Relaxed surfaces of Co3P (Pnma)

Miller indices refer to the conventional cell with roughly a = 5.5 Å, b = 6.8 Å, c = 4.7 Å. A slab's termination, or an adsorbate's site, needn't be the most stable one. Unless it was free, the lattice is the bulk crystal's, which may come from another functional.

A (011) slab (36 Co and 12 P atoms, net moment 47.3 μB), relaxed in r2SCAN:
48
Lattice="5.2887 0 0 0 8.3041 0 0 0 24.578" pbc="T T F"
P 0.522 2.708 7.166
P 2.122 6.861 7.166
Co 2.743 3.023 7.332
Co 5.19 7.175 7.332
Co 4.347 1.151 7.417
Co 3.586 5.303 7.417
Co 1.605 0.717 7.766
Co 1.039 4.869 7.766
Co 4.477 3.294 8.877
Co 3.456 7.446 8.877
P 3.176 1.363 9.218
P 4.757 5.515 9.218
Co 1.585 2.884 9.449
Co 1.059 7.036 9.449
Co 0.013 0.972 9.718
Co 2.631 5.124 9.718
Co 2.67 0.148 10.975
Co 5.263 4.3 10.975
Co 3.604 2.453 11.162
Co 4.329 6.605 11.162
P 2.042 3.929 11.466
P 0.602 8.081 11.466
Co 0.967 2.002 11.798
Co 1.677 6.154 11.798
Co 4.322 0.528 12.78
Co 3.611 4.68 12.78
P 4.687 2.753 13.112
P 3.246 6.905 13.112
Co 1.685 0.076 13.416
Co 0.959 4.228 13.416
Co 2.619 2.381 13.603
Co 0.026 6.533 13.603
Co 5.276 1.557 14.86
Co 2.657 5.709 14.86
Co 4.229 3.798 15.129
Co 3.704 7.95 15.129
P 2.113 1.167 15.36
P 0.532 5.319 15.36
Co 1.833 3.387 15.701
Co 0.811 7.539 15.701
Co 3.683 1.812 16.812
Co 4.25 5.964 16.812
Co 0.942 1.379 17.161
Co 0.098 3.659 17.246
Co 1.702 5.531 17.161
Co 2.546 7.811 17.246
P 3.166 3.973 17.412
P 4.767 8.125 17.412

A (201) slab (60 Co and 20 P atoms, net moment 76.2 μB), relaxed in r2SCAN with the first 28 atoms held:
80
Lattice="6.751 0 0 0 11.0226 0 0 0 25.1359" pbc="T T F"
Co 1.688 9.746 10.437
Co 0.327 2.617 10.696
Co 3.049 2.617 10.696
P 5.063 3.683 10.835
P 1.688 0.853 10.97
Co 1.688 5.568 11.166
Co 5.063 6.327 11.65
P 5.063 0.019 11.846
P 1.688 8.212 11.981
Co 3.702 9.278 12.12
Co 6.424 9.278 12.12
Co 5.063 2.149 12.379
Co 3.702 4.403 12.468
Co 6.424 4.403 12.468
Co 0.327 0.712 12.668
Co 3.049 0.712 12.668
Co 1.688 2.966 12.757
Co 0.327 6.86 13.016
Co 3.049 6.86 13.016
P 5.063 7.926 13.155
P 1.688 5.096 13.29
Co 1.688 9.811 13.486
Co 5.063 10.57 13.97
P 5.063 4.262 14.166
P 1.688 1.432 14.301
Co 3.702 2.498 14.44
Co 6.424 2.498 14.44
Co 5.063 6.391 14.699
P 5.063 2.554 7.04
Co 5.063 8.697 7.138
P 1.688 10.953 7.291
Co 3.706 0.82 7.573
Co 6.421 0.82 7.573
Co 5.063 4.807 7.764
Co 3.709 6.913 7.913
Co 6.418 6.913 7.913
Co 0.273 3.239 8.073
Co 3.103 3.239 8.073
Co 1.688 5.522 8.189
Co 0.376 9.457 8.357
Co 3 9.457 8.357
P 1.688 7.7 8.456
P 5.063 10.453 8.457
Co 1.688 1.413 8.857
Co 5.063 2.116 9.293
P 5.063 6.824 9.545
P 1.688 3.942 9.639
Co 3.688 5.027 9.81
Co 6.438 5.027 9.81
Co 5.063 8.957 10.046
Co 3.702 0.167 10.156
Co 6.425 0.167 10.156
Co 0.351 7.498 10.319
Co 3.025 7.498 10.319
Co 3.726 8.64 14.817
Co 6.4 8.64 14.817
Co 0.326 4.948 14.98
Co 3.049 4.948 14.98
Co 1.688 7.181 15.089
Co 0.313 0.089 15.326
Co 3.063 0.089 15.326
P 5.063 1.173 15.496
P 1.688 9.314 15.591
Co 1.688 2.999 15.842
Co 5.063 3.702 16.279
P 1.688 5.685 16.679
P 5.063 8.438 16.68
Co 3.751 6.681 16.779
Co 6.375 6.681 16.779
Co 5.063 10.616 16.947
Co 3.648 1.876 17.063
Co 6.478 1.876 17.063
Co 0.333 9.224 17.223
Co 3.042 9.224 17.223
Co 1.688 0.308 17.372
Co 0.33 4.295 17.563
Co 3.045 4.295 17.563
P 5.063 5.185 17.845
Co 1.688 7.441 17.998
P 1.688 2.561 18.096
